Relaxed surfaces of ScZnPt2 (Fm-3m)

Miller indices refer to the conventional cell with roughly a = 6.3 Å. A slab's termination, or an adsorbate's site, needn't be the most stable one. Unless it was free, the lattice is the bulk crystal's, which may come from another functional.

A (110) slab (14 Pt, 7 Sc and 7 Zn atoms), relaxed in r2SCAN:
28
Lattice="4.476 0 0 0 6.33 0 0 0 28.3279" pbc="T T F"
Sc 0 0 7.412
Zn 0 3.165 7.411
Pt 2.238 1.682 7.582
Pt 2.238 4.648 7.582
Zn 2.238 0 9.638
Pt 0 1.557 9.691
Sc 2.238 3.165 9.74
Pt 0 4.773 9.691
Sc 0 0 11.922
Zn 0 3.165 11.93
Pt 2.238 1.566 11.953
Pt 2.238 4.764 11.953
Zn 2.238 0 14.164
Pt 0 1.587 14.164
Sc 2.238 3.165 14.164
Pt 0 4.743 14.164
Sc 0 0 16.406
Pt 2.238 1.566 16.375
Zn 0 3.165 16.398
Pt 2.238 4.764 16.375
Pt 0 1.557 18.637
Sc 2.238 3.165 18.588
Pt 0 4.773 18.637
Zn 2.238 0 18.69
Pt 2.238 1.682 20.746
Pt 2.238 4.648 20.746
Sc 0 0 20.916
Zn 0 3.165 20.917

A (331) slab (32 Pt, 16 Sc and 16 Zn atoms), relaxed in r2SCAN with the first 22 atoms held:
64
Lattice="8.9519 0 0 2.238 9.7551 0 0 0 26.5176" pbc="T T F"
Pt 2.238 5.648 11.444
Pt 6.714 5.648 11.444
Zn 4.476 4.107 11.807
Zn 8.952 4.107 11.807
Pt 2.238 2.567 12.17
Pt 6.714 2.567 12.17
Sc 4.476 1.027 12.533
Sc 8.952 1.027 12.533
Pt 4.476 9.242 12.896
Pt 8.952 9.242 12.896
Zn 2.238 7.701 13.259
Zn 6.714 7.701 13.259
Pt 4.476 6.161 13.622
Pt 8.952 6.161 13.622
Sc 2.238 4.621 13.985
Sc 6.714 4.621 13.985
Pt 4.476 3.081 14.348
Pt 8.952 3.081 14.348
Zn 2.238 1.54 14.711
Zn 6.714 1.54 14.711
Pt 0 0 15.074
Pt 4.476 0 15.074
Zn 4.486 2.882 7.654
Pt 2.361 1.37 8.044
Pt 6.599 1.369 8.053
Sc 2.244 9.693 8.142
Sc 6.718 9.606 8.163
Pt 4.452 8.045 8.691
Pt 8.986 8.091 8.683
Zn 2.253 6.622 8.852
Zn 6.703 6.634 8.862
Pt 4.482 5.104 9.298
Pt 8.953 5.299 9.389
Sc 2.176 3.612 9.511
Sc 6.78 3.613 9.52
Pt 8.96 2.005 9.938
Pt 4.471 2.072 10.098
Zn 2.24 0.459 10.391
Zn 6.718 0.466 10.399
Pt 2.253 8.742 10.716
Pt 6.706 8.741 10.743
Sc 4.473 7.163 11.104
Sc 8.958 7.213 11.129
Sc 4.479 8.24 15.414
Sc 8.946 8.189 15.389
Pt 2.246 6.662 15.774
Pt 6.699 6.661 15.802
Zn 4.474 5.189 16.126
Zn 8.948 5.182 16.119
Pt 2.243 3.576 16.42
Pt 6.706 3.643 16.58
Sc 4.538 2.036 17.007
Sc 8.886 2.035 16.998
Pt 6.713 0.349 17.129
Pt 2.232 0.543 17.219
Zn 2.249 8.769 17.655
Zn 6.699 8.781 17.666
Pt 8.917 7.312 17.835
Pt 4.499 7.358 17.826
Sc 6.708 5.71 18.375
Sc 2.234 5.797 18.355
Pt 4.353 4.277 18.474
Pt 9.067 4.279 18.464
Zn 2.228 2.765 18.863

A (111) slab (16 Pt, 8 Sc and 8 Zn atoms), relaxed in r2SCAN:
32
Lattice="4.476 0 0 0 7.7526 0 0 0 29.5184" pbc="T T F"
Zn 0 2.876 7.699
Pt 2.238 1.706 8.541
Pt 0 5.293 8.655
Sc 0 0.209 8.987
Sc 2.238 4.157 9.352
Pt 2.238 6.785 10.069
Pt 0 2.708 10.349
Zn 2.238 1.457 11.133
Zn 0 5.293 11.21
Pt 0 0.102 11.84
Pt 2.238 3.98 12.109
Sc 2.238 6.56 12.835
Sc 0 2.641 12.985
Pt 2.238 1.344 13.829
Pt 0 5.209 13.92
Zn 0 0 14.67
Zn 2.238 3.877 14.848
Pt 2.238 6.42 15.598
Pt 0 2.532 15.689
Sc 2.238 1.236 16.534
Sc 0 5.069 16.683
Pt 0 7.649 17.41
Pt 2.238 3.775 17.679
Zn 2.238 6.336 18.309
Zn 0 2.419 18.386
Pt 2.238 1.168 19.169
Pt 0 4.844 19.449
Sc 0 7.472 20.167
Sc 2.238 3.667 20.531
Pt 2.238 6.336 20.864
Pt 0 2.17 20.977
Zn 2.238 1 21.82

A (211) slab (16 Pt, 8 Sc and 8 Zn atoms), relaxed in r2SCAN with the first 16 atoms held:
32
Lattice="4.476 0 0 0 10.9638 0 0 0 23.9447" pbc="T T F"
Pt 0 0.914 10.034
Sc 0 3.655 10.034
Pt 0 6.396 10.034
Zn 0 9.137 10.034
Sc 2.238 0 11.326
Pt 2.238 2.741 11.326
Zn 2.238 5.482 11.326
Pt 2.238 8.223 11.326
Zn 0 1.827 12.618
Pt 0 4.568 12.618
Sc 0 7.309 12.618
Pt 0 10.05 12.618
Pt 2.238 0.914 13.91
Sc 2.238 3.655 13.91
Pt 2.238 6.396 13.91
Zn 2.238 9.137 13.91
Sc 0 0.126 7.5
Zn 0 5.59 7.493
Pt 0 8.278 7.648
Pt 0 2.932 7.658
Zn 2.238 1.927 8.553
Sc 2.238 7.348 8.625
Pt 2.238 4.648 8.656
Pt 2.238 10.194 8.686
Pt 0 2.661 15.289
Pt 0 8.079 15.258
Sc 0 10.925 15.319
Zn 0 5.383 15.392
Pt 2.238 4.377 16.287
Pt 2.238 9.995 16.297
Sc 2.238 7.184 16.445
Zn 2.238 1.719 16.452
